Relaxed surfaces of PdAg6 (R-3m)

Miller indices refer to the conventional cell with roughly a = 4.6 Å, c = 19.8 Å. A slab's termination, or an adsorbate's site, needn't be the most stable one. Unless it was free, the lattice is the bulk crystal's, which may come from another functional.

A (10-17) slab (24 Ag and 4 Pd atoms), relaxed in RPBE:
28
Lattice="4.6947 0 0 -2.3473 11.6255 0 0 0 21.4954" pbc="T T F"
Ag -0.586 3.265 7.247
Ag 1.766 4.976 7.208
Ag -0.579 6.716 7.205
Ag 1.772 8.415 7.224
Ag 1.761 11.599 7.234
Ag 1.752 1.595 7.283
Pd -0.576 10.017 7.395
Ag -0.222 4.954 9.54
Ag 2.144 6.627 9.541
Ag 2.152 0.049 9.647
Pd -0.206 1.658 9.582
Ag 2.142 3.309 9.594
Ag -0.204 8.322 9.571
Ag 2.151 10.025 9.594
Ag 0.195 6.613 11.849
Ag 0.206 3.353 11.901
Pd 2.553 5.004 11.914
Ag 2.544 8.262 11.901
Ag 0.204 9.965 11.924
Ag 0.204 0.035 11.954
Ag 2.569 1.709 11.955
Pd 0.576 8.271 14.101
Ag 2.933 3.397 14.248
Ag 0.595 5.067 14.212
Ag 0.581 1.686 14.287
Ag 2.934 6.689 14.261
Ag -1.772 9.872 14.272
Ag 0.579 11.572 14.29

A (10-17) slab with O added as an adsorbate (48 Ag, 1 O and 8 Pd atoms), relaxed in RPBE with the first 28 atoms held:
57
Lattice="9.3894 0 0 -2.3473 11.6255 0 0 0 21.4954" pbc="T T F"
Ag 1.752 1.595 6.033
Ag 6.447 1.595 6.033
Ag -0.586 3.265 5.997
Ag 4.109 3.265 5.997
Ag 1.766 4.976 5.958
Ag 6.461 4.976 5.958
Ag -0.579 6.716 5.955
Ag 4.115 6.716 5.955
Ag 1.772 8.415 5.974
Ag 6.467 8.415 5.974
Ag 1.761 11.599 5.984
Ag 6.456 11.599 5.984
Pd -0.576 10.017 6.145
Pd 4.119 10.017 6.145
Pd -0.206 1.658 8.332
Pd 4.489 1.658 8.332
Ag 2.142 3.309 8.344
Ag 6.836 3.309 8.344
Ag -0.222 4.954 8.29
Ag 4.473 4.954 8.29
Ag 2.144 6.627 8.291
Ag 6.838 6.627 8.291
Ag -0.204 8.322 8.321
Ag 4.49 8.322 8.321
Ag 2.151 10.025 8.344
Ag 6.845 10.025 8.344
Ag 2.152 0.049 8.397
Ag 6.847 0.049 8.397
Ag 4.889 3.316 10.625
Pd 7.224 4.975 10.626
Ag 0.176 6.569 10.58
Ag 4.941 6.652 10.642
Ag 4.928 0.099 10.736
Ag 2.536 1.686 10.677
Ag 7.329 1.734 10.744
Ag 0.238 3.402 10.652
Pd 2.595 5.035 10.679
Ag 2.53 8.228 10.659
Ag 7.281 8.343 10.692
Ag 0.267 9.992 10.712
Ag 4.84 9.954 10.655
Ag -2.144 11.589 10.72
Ag 5.278 4.971 12.949
Pd 0.588 8.086 12.888
Pd 5.344 8.394 12.864
Ag 0.5 1.706 13.003
Ag 2.936 3.308 12.988
Ag 7.712 3.518 13.024
Ag 0.691 5.111 12.979
Ag 7.588 6.611 12.96
Ag 3.053 6.693 13.018
Ag 5.295 11.451 13.028
Ag 2.987 0.306 13.144
Ag 5.439 1.796 13.057
Ag 2.88 9.861 13.074
Ag -1.626 9.914 13.151
O 0.687 9.841 13.929

A (10-17) slab with O added as an adsorbate (48 Ag, 1 O and 8 Pd atoms), relaxed in RPBE with the first 28 atoms held:
57
Lattice="9.3894 0 0 -2.3473 11.6255 0 0 0 21.4954" pbc="T T F"
Ag 1.752 1.595 6.033
Ag 6.447 1.595 6.033
Ag -0.586 3.265 5.997
Ag 4.109 3.265 5.997
Ag 1.766 4.976 5.958
Ag 6.461 4.976 5.958
Ag -0.579 6.716 5.955
Ag 4.115 6.716 5.955
Ag 1.772 8.415 5.974
Ag 6.467 8.415 5.974
Ag 1.761 11.599 5.984
Ag 6.456 11.599 5.984
Pd -0.576 10.017 6.145
Pd 4.119 10.017 6.145
Pd -0.206 1.658 8.332
Pd 4.489 1.658 8.332
Ag 2.142 3.309 8.344
Ag 6.836 3.309 8.344
Ag -0.222 4.954 8.29
Ag 4.473 4.954 8.29
Ag 2.144 6.627 8.291
Ag 6.838 6.627 8.291
Ag -0.204 8.322 8.321
Ag 4.49 8.322 8.321
Ag 2.151 10.025 8.344
Ag 6.845 10.025 8.344
Ag 2.152 0.049 8.397
Ag 6.847 0.049 8.397
Pd 2.515 5.006 10.623
Ag 4.875 6.573 10.576
Ag 0.217 6.658 10.595
Ag 7.217 8.219 10.628
Ag 0.218 0.119 10.735
Ag 2.63 1.719 10.704
Ag 7.191 1.7 10.683
Ag 0.211 3.277 10.671
Ag 4.915 3.412 10.677
Pd 7.309 5.018 10.711
Ag 2.574 8.3 10.659
Ag 0.165 9.959 10.66
Ag 4.958 9.984 10.733
Ag 2.549 11.604 10.731
Pd 5.29 8.155 12.841
Ag 0.53 5.069 12.911
Pd 0.636 8.34 12.862
Ag 7.67 0.121 13.034
Ag 7.659 3.248 12.985
Ag 2.971 3.663 13.034
Ag 5.424 5.136 12.981
Ag 2.928 6.637 12.986
Ag 7.708 6.769 13.05
Ag -1.849 9.827 12.977
Ag 5.195 1.678 13.08
Ag 3.073 9.813 13.06
Ag 0.782 1.682 13.164
Ag 0.614 11.224 13.18
O 3.057 1.653 13.937

A (10-17) slab (48 Ag and 8 Pd atoms), relaxed in RPBE with the first 28 atoms held:
56
Lattice="9.3894 0 0 -2.3473 11.6255 0 0 0 21.4954" pbc="T T F"
Ag 1.752 1.595 6.033
Ag 6.447 1.595 6.033
Ag -0.586 3.265 5.997
Ag 4.109 3.265 5.997
Ag 1.766 4.976 5.958
Ag 6.461 4.976 5.958
Ag -0.579 6.716 5.955
Ag 4.115 6.716 5.955
Ag 1.772 8.415 5.974
Ag 6.467 8.415 5.974
Ag 1.761 11.599 5.984
Ag 6.456 11.599 5.984
Pd -0.576 10.017 6.145
Pd 4.119 10.017 6.145
Pd -0.206 1.658 8.332
Pd 4.489 1.658 8.332
Ag 2.142 3.309 8.344
Ag 6.836 3.309 8.344
Ag -0.222 4.954 8.29
Ag 4.473 4.954 8.29
Ag 2.144 6.627 8.291
Ag 6.838 6.627 8.291
Ag -0.204 8.322 8.321
Ag 4.49 8.322 8.321
Ag 2.151 10.025 8.344
Ag 6.845 10.025 8.344
Ag 2.152 0.049 8.397
Ag 6.847 0.049 8.397
Ag 0.188 6.608 10.6
Ag 4.89 6.614 10.605
Ag 0.197 0.03 10.708
Ag 4.895 0.04 10.71
Ag 2.561 1.705 10.706
Ag 7.263 1.709 10.711
Ag 4.895 3.347 10.652
Ag 0.205 3.354 10.656
Pd 2.553 5.003 10.669
Pd 7.241 4.998 10.664
Ag 2.538 8.258 10.653
Ag 7.238 8.267 10.657
Ag 0.204 9.968 10.683
Ag 4.89 9.964 10.675
Pd 0.57 8.261 12.852
Pd 5.27 8.28 12.855
Ag 0.569 1.681 13.045
Ag 5.278 1.692 13.049
Ag 2.923 3.384 13.006
Ag 7.627 3.399 13.007
Ag 0.594 5.066 12.968
Ag 5.28 5.052 12.965
Ag 2.933 6.69 13.014
Ag 7.617 6.682 13.011
Ag -1.769 9.876 13.03
Ag 2.912 9.871 13.024
Ag 5.267 11.563 13.047
Ag 0.578 11.587 13.05

A (10-17) slab with OH added as an adsorbate (48 Ag, 1 H, 1 O and 8 Pd atoms), relaxed in RPBE with the first 28 atoms held:
58
Lattice="9.3894 0 0 -2.3473 11.6255 0 0 0 21.4954" pbc="T T F"
Ag 1.752 1.595 6.033
Ag 6.447 1.595 6.033
Ag -0.586 3.265 5.997
Ag 4.109 3.265 5.997
Ag 1.766 4.976 5.958
Ag 6.461 4.976 5.958
Ag -0.579 6.716 5.955
Ag 4.115 6.716 5.955
Ag 1.772 8.415 5.974
Ag 6.467 8.415 5.974
Ag 1.761 11.599 5.984
Ag 6.456 11.599 5.984
Pd -0.576 10.017 6.145
Pd 4.119 10.017 6.145
Pd -0.206 1.658 8.332
Pd 4.489 1.658 8.332
Ag 2.142 3.309 8.344
Ag 6.836 3.309 8.344
Ag -0.222 4.954 8.29
Ag 4.473 4.954 8.29
Ag 2.144 6.627 8.291
Ag 6.838 6.627 8.291
Ag -0.204 8.322 8.321
Ag 4.49 8.322 8.321
Ag 2.151 10.025 8.344
Ag 6.845 10.025 8.344
Ag 2.152 0.049 8.397
Ag 6.847 0.049 8.397
Pd 7.245 5.026 10.648
Ag 0.201 6.615 10.587
Ag 4.873 6.617 10.574
Ag 7.237 8.243 10.633
Ag 2.536 8.26 10.638
Ag 0.216 0.029 10.708
Ag 4.897 0.045 10.728
Ag 2.572 1.713 10.733
Ag 7.265 1.7 10.743
Ag 4.908 3.344 10.674
Ag 0.213 3.359 10.65
Pd 2.561 4.984 10.682
Ag 0.209 9.975 10.689
Ag 4.899 9.952 10.672
Pd 5.304 8.236 12.847
Ag 5.34 5.133 12.938
Pd 0.617 8.273 12.858
Ag 0.572 1.699 13.001
Ag 7.677 3.466 12.984
Ag 0.611 5.118 12.959
Ag 2.96 6.691 13.017
Ag 7.673 6.708 13.023
Ag -1.764 9.8 13.016
Ag 2.986 9.807 13.016
Ag 5.333 11.506 13.04
Ag 5.44 1.687 13.064
Ag 2.941 3.536 13.051
Ag 0.578 11.379 13.131
O 3.504 1.678 14.371
H 3.625 1.694 15.336

A (10-17) slab (24 Ag and 4 Pd atoms), relaxed in r2SCAN:
28
Lattice="4.5806 0 0 -2.2903 11.34 0 0 0 21.3147" pbc="T T F"
Ag 0 3.191 7.195
Ag 2.29 4.848 7.226
Ag 0 6.547 7.192
Ag 2.29 8.189 7.217
Ag 2.29 11.317 7.196
Ag 2.29 1.572 7.298
Pd 0 9.773 7.385
Ag 0 4.83 9.438
Pd 0 1.615 9.477
Ag 2.29 6.465 9.501
Ag 0 8.111 9.512
Ag 2.29 9.769 9.511
Ag 2.29 0.05 9.605
Ag 2.29 3.232 9.565
Ag 0 3.258 11.75
Ag 0 6.44 11.71
Ag 0 0.025 11.813
Pd 2.29 4.876 11.838
Ag 2.29 8.062 11.804
Ag 0 9.72 11.803
Ag 2.29 1.66 11.877
Pd 0 8.057 13.93
Ag 0 4.919 14.016
Ag 0 1.642 14.088
Ag 2.29 3.3 14.12
Ag 2.29 6.514 14.118
Ag 2.29 9.642 14.098
Ag 0 11.283 14.122

A (10-17) slab with O added as an adsorbate (48 Ag, 1 O and 8 Pd atoms), relaxed in r2SCAN with the first 28 atoms held:
57
Lattice="9.1612 0 0 -2.2903 11.34 0 0 0 21.3147" pbc="T T F"
Ag 0 3.191 5.945
Ag 4.581 3.191 5.945
Ag 0 6.547 5.942
Ag 4.581 6.547 5.942
Ag 2.29 11.317 5.946
Ag 6.871 11.317 5.946
Ag 2.29 1.572 6.048
Ag 6.871 1.572 6.048
Ag 2.29 4.848 5.976
Ag 6.871 4.848 5.976
Ag 2.29 8.189 5.967
Ag 6.871 8.189 5.967
Pd 0 9.773 6.135
Pd 4.581 9.773 6.135
Pd 0 1.615 8.227
Pd 4.581 1.615 8.227
Ag 0 4.83 8.188
Ag 4.581 4.83 8.188
Ag 2.29 3.232 8.315
Ag 6.871 3.232 8.315
Ag 2.29 6.465 8.251
Ag 6.871 6.465 8.251
Ag 0 8.111 8.262
Ag 4.581 8.111 8.262
Ag 2.29 9.769 8.261
Ag 6.871 9.769 8.261
Ag 2.29 0.05 8.355
Ag 6.871 0.05 8.355
Ag -0.267 6.387 10.446
Ag 4.331 3.22 10.488
Ag -0.219 3.307 10.51
Pd 6.594 4.853 10.53
Ag 4.37 6.483 10.517
Ag 4.278 9.7 10.535
Ag 4.363 0.085 10.602
Ag 1.995 1.644 10.578
Pd 2.087 4.896 10.581
Ag 2.021 8.042 10.553
Ag 6.666 8.13 10.586
Ag -0.194 9.748 10.613
Ag 6.624 11.303 10.584
Ag 6.681 1.682 10.656
Pd 0.054 7.848 12.712
Pd 4.703 8.178 12.705
Ag -0.032 1.665 12.815
Ag 2.355 3.224 12.836
Ag 4.628 4.833 12.769
Ag 0.157 4.956 12.798
Ag 6.883 6.429 12.809
Ag 4.655 11.17 12.849
Ag 4.799 1.746 12.875
Ag 7.009 3.424 12.873
Ag 2.467 6.516 12.854
Ag 2.289 9.627 12.898
Ag 2.412 0.334 12.984
Ag 7.067 9.689 12.964
O 0.126 9.618 13.696

A (10-17) slab with O added as an adsorbate (48 Ag, 1 O and 8 Pd atoms), relaxed in r2SCAN with the first 28 atoms held:
57
Lattice="9.1612 0 0 -2.2903 11.34 0 0 0 21.3147" pbc="T T F"
Ag 0 3.191 5.945
Ag 4.581 3.191 5.945
Ag 0 6.547 5.942
Ag 4.581 6.547 5.942
Ag 2.29 11.317 5.946
Ag 6.871 11.317 5.946
Ag 2.29 1.572 6.048
Ag 6.871 1.572 6.048
Ag 2.29 4.848 5.976
Ag 6.871 4.848 5.976
Ag 2.29 8.189 5.967
Ag 6.871 8.189 5.967
Pd 0 9.773 6.135
Pd 4.581 9.773 6.135
Pd 0 1.615 8.227
Pd 4.581 1.615 8.227
Ag 0 4.83 8.188
Ag 4.581 4.83 8.188
Ag 2.29 3.232 8.315
Ag 6.871 3.232 8.315
Ag 2.29 6.465 8.251
Ag 6.871 6.465 8.251
Ag 0 8.111 8.262
Ag 4.581 8.111 8.262
Ag 2.29 9.769 8.261
Ag 6.871 9.769 8.261
Ag 2.29 0.05 8.355
Ag 6.871 0.05 8.355
Ag 4.857 6.472 10.439
Ag 0.252 3.304 10.516
Pd 2.556 4.923 10.524
Ag 0.196 6.404 10.494
Ag 2.503 8.012 10.543
Ag 7.132 8.113 10.524
Ag 0.293 9.736 10.542
Ag 4.823 0.11 10.585
Ag 2.469 1.634 10.638
Ag 7.184 1.677 10.588
Ag 4.773 3.196 10.555
Pd 7.056 4.836 10.609
Ag 4.756 9.694 10.614
Ag -2.079 11.304 10.616
Ag 4.539 4.997 12.746
Pd 4.404 7.941 12.71
Pd -0.109 8.105 12.681
Ag 6.75 0.096 12.846
Ag 6.669 3.142 12.848
Ag -0.248 4.894 12.811
Ag 6.773 6.581 12.843
Ag 2.263 9.624 12.812
Ag -0.025 1.685 12.892
Ag 2.196 3.579 12.855
Ag 2.094 6.457 12.856
Ag 6.606 9.537 12.879
Ag 4.297 1.56 12.99
Ag -0.181 10.902 13.014
O 2.1 1.596 13.687

A (10-17) slab (48 Ag and 8 Pd atoms), relaxed in r2SCAN with the first 28 atoms held:
56
Lattice="9.1612 0 0 -2.2903 11.34 0 0 0 21.3147" pbc="T T F"
Ag 0 3.191 5.945
Ag 4.581 3.191 5.945
Ag 0 6.547 5.942
Ag 4.581 6.547 5.942
Ag 2.29 11.317 5.946
Ag 6.871 11.317 5.946
Ag 2.29 1.572 6.048
Ag 6.871 1.572 6.048
Ag 2.29 4.848 5.976
Ag 6.871 4.848 5.976
Ag 2.29 8.189 5.967
Ag 6.871 8.189 5.967
Pd 0 9.773 6.135
Pd 4.581 9.773 6.135
Pd 0 1.615 8.227
Pd 4.581 1.615 8.227
Ag 0 4.83 8.188
Ag 4.581 4.83 8.188
Ag 2.29 3.232 8.315
Ag 6.871 3.232 8.315
Ag 2.29 6.465 8.251
Ag 6.871 6.465 8.251
Ag 0 8.111 8.262
Ag 4.581 8.111 8.262
Ag 2.29 9.769 8.261
Ag 6.871 9.769 8.261
Ag 2.29 0.05 8.355
Ag 6.871 0.05 8.355
Ag 0.235 3.264 10.512
Ag 4.805 3.252 10.52
Ag 0.229 6.435 10.484
Ag 4.821 6.442 10.473
Ag 7.112 8.073 10.546
Ag 0.227 0.02 10.577
Ag 4.815 0.038 10.569
Ag 2.523 1.655 10.626
Ag 7.119 1.666 10.613
Pd 2.525 4.877 10.568
Pd 7.097 4.865 10.578
Ag 2.524 8.057 10.552
Ag 0.248 9.722 10.558
Ag 4.812 9.715 10.571
Pd 4.516 8.045 12.696
Pd -0.053 8.075 12.693
Ag -0.08 4.904 12.793
Ag 4.519 4.929 12.786
Ag 6.814 6.519 12.849
Ag 2.244 9.654 12.844
Ag 4.506 1.629 12.866
Ag -0.047 1.651 12.856
Ag 2.23 3.313 12.856
Ag 6.791 3.281 12.861
Ag 2.213 6.501 12.856
Ag 6.798 9.636 12.855
Ag -0.071 11.271 12.877
Ag 4.525 11.313 12.873

A (10-17) slab with OH added as an adsorbate (48 Ag, 1 H, 1 O and 8 Pd atoms), relaxed in r2SCAN with the first 28 atoms held:
58
Lattice="9.1612 0 0 -2.2903 11.34 0 0 0 21.3147" pbc="T T F"
Ag 0 3.191 5.945
Ag 4.581 3.191 5.945
Ag 0 6.547 5.942
Ag 4.581 6.547 5.942
Ag 2.29 11.317 5.946
Ag 6.871 11.317 5.946
Ag 2.29 1.572 6.048
Ag 6.871 1.572 6.048
Ag 2.29 4.848 5.976
Ag 6.871 4.848 5.976
Ag 2.29 8.189 5.967
Ag 6.871 8.189 5.967
Pd 0 9.773 6.135
Pd 4.581 9.773 6.135
Pd 0 1.615 8.227
Pd 4.581 1.615 8.227
Ag 0 4.83 8.188
Ag 4.581 4.83 8.188
Ag 2.29 3.232 8.315
Ag 6.871 3.232 8.315
Ag 2.29 6.465 8.251
Ag 6.871 6.465 8.251
Ag 0 8.111 8.262
Ag 4.581 8.111 8.262
Ag 2.29 9.769 8.261
Ag 6.871 9.769 8.261
Ag 2.29 0.05 8.355
Ag 6.871 0.05 8.355
Ag -0.35 3.257 10.531
Ag 4.215 3.266 10.528
Ag -0.342 6.443 10.471
Ag 4.239 6.449 10.459
Ag 1.937 8.057 10.529
Ag 6.529 8.06 10.525
Ag 4.22 0.025 10.573
Ag 8.806 0.04 10.599
Ag 1.915 1.658 10.634
Ag 6.501 1.663 10.636
Pd 1.927 4.875 10.569
Pd 6.511 4.885 10.552
Ag -0.358 9.729 10.566
Ag 4.227 9.704 10.559
Pd 3.839 8.03 12.693
Pd -0.735 8.07 12.696
Ag 3.857 1.633 12.832
Ag 6.088 3.353 12.838
Ag -0.773 4.961 12.774
Ag 3.852 4.998 12.782
Ag 1.589 9.583 12.846
Ag 6.106 9.582 12.833
Ag 8.317 1.672 12.876
Ag 1.582 3.446 12.867
Ag 1.531 6.518 12.853
Ag 6.138 6.535 12.851
Ag -0.708 11.107 12.932
Ag 3.826 11.252 12.861
O 1.069 1.633 14.154
H 0.982 1.642 15.113

A (10-17) slab with OH added as an adsorbate (48 Ag, 1 H, 1 O and 8 Pd atoms), relaxed in r2SCAN with the first 28 atoms held:
58
Lattice="9.1612 0 0 -2.2903 11.34 0 0 0 21.3147" pbc="T T F"
Ag 0 3.191 5.945
Ag 4.581 3.191 5.945
Ag 0 6.547 5.942
Ag 4.581 6.547 5.942
Ag 2.29 11.317 5.946
Ag 6.871 11.317 5.946
Ag 2.29 1.572 6.048
Ag 6.871 1.572 6.048
Ag 2.29 4.848 5.976
Ag 6.871 4.848 5.976
Ag 2.29 8.189 5.967
Ag 6.871 8.189 5.967
Pd 0 9.773 6.135
Pd 4.581 9.773 6.135
Pd 0 1.615 8.227
Pd 4.581 1.615 8.227
Ag 0 4.83 8.188
Ag 4.581 4.83 8.188
Ag 2.29 3.232 8.315
Ag 6.871 3.232 8.315
Ag 2.29 6.465 8.251
Ag 6.871 6.465 8.251
Ag 0 8.111 8.262
Ag 4.581 8.111 8.262
Ag 2.29 9.769 8.261
Ag 6.871 9.769 8.261
Ag 2.29 0.05 8.355
Ag 6.871 0.05 8.355
Ag 0.214 3.254 10.527
Ag 4.779 3.265 10.523
Ag 0.225 6.443 10.468
Ag 4.803 6.447 10.456
Ag 2.51 8.059 10.531
Ag 7.101 8.059 10.53
Ag 0.213 0.041 10.597
Ag 4.785 0.027 10.571
Ag 2.507 1.659 10.645
Ag 7.093 1.663 10.646
Pd 2.5 4.873 10.577
Pd 7.087 4.887 10.558
Ag 0.219 9.728 10.566
Ag 4.805 9.705 10.56
Pd 4.452 8.03 12.692
Pd -0.123 8.069 12.696
Ag 4.472 1.637 12.835
Ag 6.701 3.352 12.845
Ag -0.159 4.96 12.774
Ag 4.464 4.994 12.781
Ag 2.199 9.586 12.849
Ag 6.716 9.586 12.836
Ag -0.228 1.671 12.883
Ag 2.191 3.444 12.877
Ag 2.143 6.519 12.858
Ag 6.749 6.534 12.859
Ag -0.098 11.111 12.932
Ag 4.436 11.254 12.863
O 1.683 1.632 14.167
H 1.599 1.64 15.126

A (10-17) slab with OH added as an adsorbate (48 Ag, 1 H, 1 O and 8 Pd atoms), relaxed in r2SCAN with the first 28 atoms held:
58
Lattice="9.1612 0 0 -2.2903 11.34 0 0 0 21.3147" pbc="T T F"
Ag 0 3.191 5.945
Ag 4.581 3.191 5.945
Ag 0 6.547 5.942
Ag 4.581 6.547 5.942
Ag 2.29 11.317 5.946
Ag 6.871 11.317 5.946
Ag 2.29 1.572 6.048
Ag 6.871 1.572 6.048
Ag 2.29 4.848 5.976
Ag 6.871 4.848 5.976
Ag 2.29 8.189 5.967
Ag 6.871 8.189 5.967
Pd 0 9.773 6.135
Pd 4.581 9.773 6.135
Pd 0 1.615 8.227
Pd 4.581 1.615 8.227
Ag 0 4.83 8.188
Ag 4.581 4.83 8.188
Ag 2.29 3.232 8.315
Ag 6.871 3.232 8.315
Ag 2.29 6.465 8.251
Ag 6.871 6.465 8.251
Ag 0 8.111 8.262
Ag 4.581 8.111 8.262
Ag 2.29 9.769 8.261
Ag 6.871 9.769 8.261
Ag 2.29 0.05 8.355
Ag 6.871 0.05 8.355
Ag -0.356 3.243 10.514
Ag 4.256 3.286 10.488
Pd 6.535 4.892 10.537
Ag -0.316 6.436 10.466
Ag 4.217 6.43 10.497
Ag 1.94 8.104 10.542
Ag 8.825 0.059 10.587
Ag 1.953 1.669 10.593
Ag 6.477 1.652 10.626
Pd 1.928 4.842 10.562
Ag 6.525 8.039 10.56
Ag -0.385 9.722 10.621
Ag 4.274 9.723 10.559
Ag 1.928 11.327 10.594
Pd -0.702 7.879 12.717
Pd 3.876 8.091 12.681
Ag 3.966 1.715 12.822
Ag 6.181 3.379 12.847
Ag -0.686 4.927 12.778
Ag 3.833 4.854 12.799
Ag 6.105 6.441 12.838
Ag 1.633 6.479 12.819
Ag 1.616 0.231 12.927
Ag 8.37 1.673 12.864
Ag 1.552 3.246 12.86
Ag 1.534 9.624 12.874
Ag 6.18 9.661 12.853
Ag 3.849 11.231 12.87
O -0.931 9.601 14.09
H -0.993 9.452 15.04

A (10-17) slab with O added as an adsorbate (48 Ag, 1 O and 8 Pd atoms), relaxed in r2SCAN with the first 28 atoms held:
57
Lattice="9.1612 0 0 -2.2903 11.34 0 0 0 21.3147" pbc="T T F"
Ag 0 3.191 5.945
Ag 4.581 3.191 5.945
Ag 0 6.547 5.942
Ag 4.581 6.547 5.942
Ag 2.29 11.317 5.946
Ag 6.871 11.317 5.946
Ag 2.29 1.572 6.048
Ag 6.871 1.572 6.048
Ag 2.29 4.848 5.976
Ag 6.871 4.848 5.976
Ag 2.29 8.189 5.967
Ag 6.871 8.189 5.967
Pd 0 9.773 6.135
Pd 4.581 9.773 6.135
Pd 0 1.615 8.227
Pd 4.581 1.615 8.227
Ag 0 4.83 8.188
Ag 4.581 4.83 8.188
Ag 2.29 3.232 8.315
Ag 6.871 3.232 8.315
Ag 2.29 6.465 8.251
Ag 6.871 6.465 8.251
Ag 0 8.111 8.262
Ag 4.581 8.111 8.262
Ag 2.29 9.769 8.261
Ag 6.871 9.769 8.261
Ag 2.29 0.05 8.355
Ag 6.871 0.05 8.355
Ag 4.268 6.47 10.437
Ag -0.333 3.3 10.513
Pd 1.951 4.927 10.519
Ag -0.409 6.392 10.501
Ag 1.89 7.998 10.548
Ag 6.534 8.115 10.521
Ag -0.313 9.744 10.544
Ag 4.236 0.114 10.582
Ag 1.848 1.618 10.616
Ag 6.566 1.681 10.585
Ag 4.172 3.185 10.565
Pd 6.447 4.818 10.607
Ag 4.144 9.684 10.615
Ag 6.479 11.296 10.624
Ag 3.923 4.998 12.737
Pd 3.78 7.925 12.706
Pd -0.724 8.102 12.672
Ag 6.139 0.099 12.84
Ag 6.04 3.128 12.848
Ag 1.589 3.563 12.832
Ag -0.871 4.868 12.805
Ag 6.162 6.572 12.828
Ag 1.649 9.629 12.801
Ag 8.518 1.686 12.887
Ag 1.467 6.444 12.855
Ag 5.983 9.523 12.877
Ag 3.667 1.532 12.991
Ag -0.808 10.899 13.019
O 1.476 1.593 13.7

A (10-17) slab with O added as an adsorbate (48 Ag, 1 O and 8 Pd atoms), relaxed in r2SCAN with the first 28 atoms held:
57
Lattice="9.1612 0 0 -2.2903 11.34 0 0 0 21.3147" pbc="T T F"
Ag 0 3.191 5.945
Ag 4.581 3.191 5.945
Ag 0 6.547 5.942
Ag 4.581 6.547 5.942
Ag 2.29 11.317 5.946
Ag 6.871 11.317 5.946
Ag 2.29 1.572 6.048
Ag 6.871 1.572 6.048
Ag 2.29 4.848 5.976
Ag 6.871 4.848 5.976
Ag 2.29 8.189 5.967
Ag 6.871 8.189 5.967
Pd 0 9.773 6.135
Pd 4.581 9.773 6.135
Pd 0 1.615 8.227
Pd 4.581 1.615 8.227
Ag 0 4.83 8.188
Ag 4.581 4.83 8.188
Ag 2.29 3.232 8.315
Ag 6.871 3.232 8.315
Ag 2.29 6.465 8.251
Ag 6.871 6.465 8.251
Ag 0 8.111 8.262
Ag 4.581 8.111 8.262
Ag 2.29 9.769 8.261
Ag 6.871 9.769 8.261
Ag 2.29 0.05 8.355
Ag 6.871 0.05 8.355
Ag 4.222 3.243 10.515
Ag -0.314 3.263 10.486
Ag 4.255 6.427 10.462
Ag -0.367 6.467 10.525
Ag 1.955 8.046 10.547
Ag 8.809 0.023 10.577
Ag 4.247 0.055 10.57
Ag 1.922 1.64 10.608
Ag 6.528 1.691 10.578
Pd 6.519 4.841 10.563
Pd 1.94 4.885 10.568
Ag 6.507 8.095 10.559
Ag -0.333 9.702 10.576
Ag 4.205 9.732 10.58
Pd 3.897 8.009 12.661
Ag 8.481 1.694 12.844
Ag 1.607 3.307 12.838
Ag -0.745 4.812 12.766
Ag 3.887 4.903 12.77
Ag 6.181 6.479 12.812
Pd -0.782 8.133 12.792
Ag 6.1 9.679 12.839
Ag 1.661 9.791 12.847
Ag 6.194 0.077 12.855
Ag 3.84 1.611 12.87
Ag 6.121 3.249 12.861
Ag 1.568 6.397 12.858
Ag -0.748 11.311 12.865
O 0.853 8.113 13.932

A (10-17) slab (48 Ag and 8 Pd atoms), relaxed in r2SCAN with the first 28 atoms held:
56
Lattice="9.1612 0 0 -2.2903 11.34 0 0 0 21.3147" pbc="T T F"
Ag 0 3.191 5.945
Ag 4.581 3.191 5.945
Ag 0 6.547 5.942
Ag 4.581 6.547 5.942
Ag 2.29 11.317 5.946
Ag 6.871 11.317 5.946
Ag 2.29 1.572 6.048
Ag 6.871 1.572 6.048
Ag 2.29 4.848 5.976
Ag 6.871 4.848 5.976
Ag 2.29 8.189 5.967
Ag 6.871 8.189 5.967
Pd 0 9.773 6.135
Pd 4.581 9.773 6.135
Pd 0 1.615 8.227
Pd 4.581 1.615 8.227
Ag 0 4.83 8.188
Ag 4.581 4.83 8.188
Ag 2.29 3.232 8.315
Ag 6.871 3.232 8.315
Ag 2.29 6.465 8.251
Ag 6.871 6.465 8.251
Ag 0 8.111 8.262
Ag 4.581 8.111 8.262
Ag 2.29 9.769 8.261
Ag 6.871 9.769 8.261
Ag 2.29 0.05 8.355
Ag 6.871 0.05 8.355
Ag -0.341 3.265 10.513
Ag 4.228 3.256 10.524
Ag -0.349 6.437 10.489
Ag 4.245 6.443 10.476
Ag 1.939 8.057 10.548
Ag 6.528 8.073 10.541
Ag 4.24 0.036 10.57
Ag 8.809 0.02 10.579
Ag 1.918 1.653 10.616
Ag 6.511 1.667 10.606
Pd 1.939 4.879 10.56
Pd 6.512 4.865 10.568
Ag -0.342 9.723 10.559
Ag 4.223 9.714 10.571
Pd 3.874 8.045 12.697
Pd -0.695 8.079 12.694
Ag 1.59 3.312 12.845
Ag -0.722 4.902 12.792
Ag 3.873 4.933 12.787
Ag 1.568 6.502 12.849
Ag 6.173 6.518 12.84
Ag 1.603 9.653 12.841
Ag 3.864 1.627 12.86
Ag 8.47 1.654 12.851
Ag 6.147 3.286 12.853
Ag 6.158 9.634 12.852
Ag -0.713 11.274 12.876
Ag 3.885 11.311 12.871

A (11-20) slab (24 Ag and 4 Pd atoms), relaxed in r2SCAN:
28
Lattice="7.0649 0 0 -2.9699 7.357 0 0 0 21.2709" pbc="T T F"
Ag 2.558 1.019 7.129
Ag 1.537 6.338 7.129
Ag 5.176 2.033 7.19
Ag -1.081 5.324 7.19
Ag 0.708 3.11 7.255
Ag 3.387 4.247 7.255
Pd 0 0 7.399
Pd -1.485 3.679 9.381
Ag 4.862 0.464 9.473
Ag 2.993 2.597 9.463
Ag 1.103 4.76 9.463
Ag -0.767 6.893 9.473
Ag 0.35 1.598 9.594
Ag 3.745 5.759 9.594
Ag 5.23 2.081 11.677
Ag -1.135 5.276 11.677
Ag 2.587 1.081 11.808
Ag 0.718 3.214 11.798
Ag 3.377 4.143 11.798
Ag 1.508 6.276 11.808
Pd 0 0 11.89
Pd -1.485 3.679 13.871
Ag 4.872 0.569 14.016
Ag -0.777 6.788 14.016
Ag 0.404 1.646 14.081
Ag 3.022 2.66 14.142
Ag 1.073 4.697 14.142
Ag 3.691 5.711 14.081
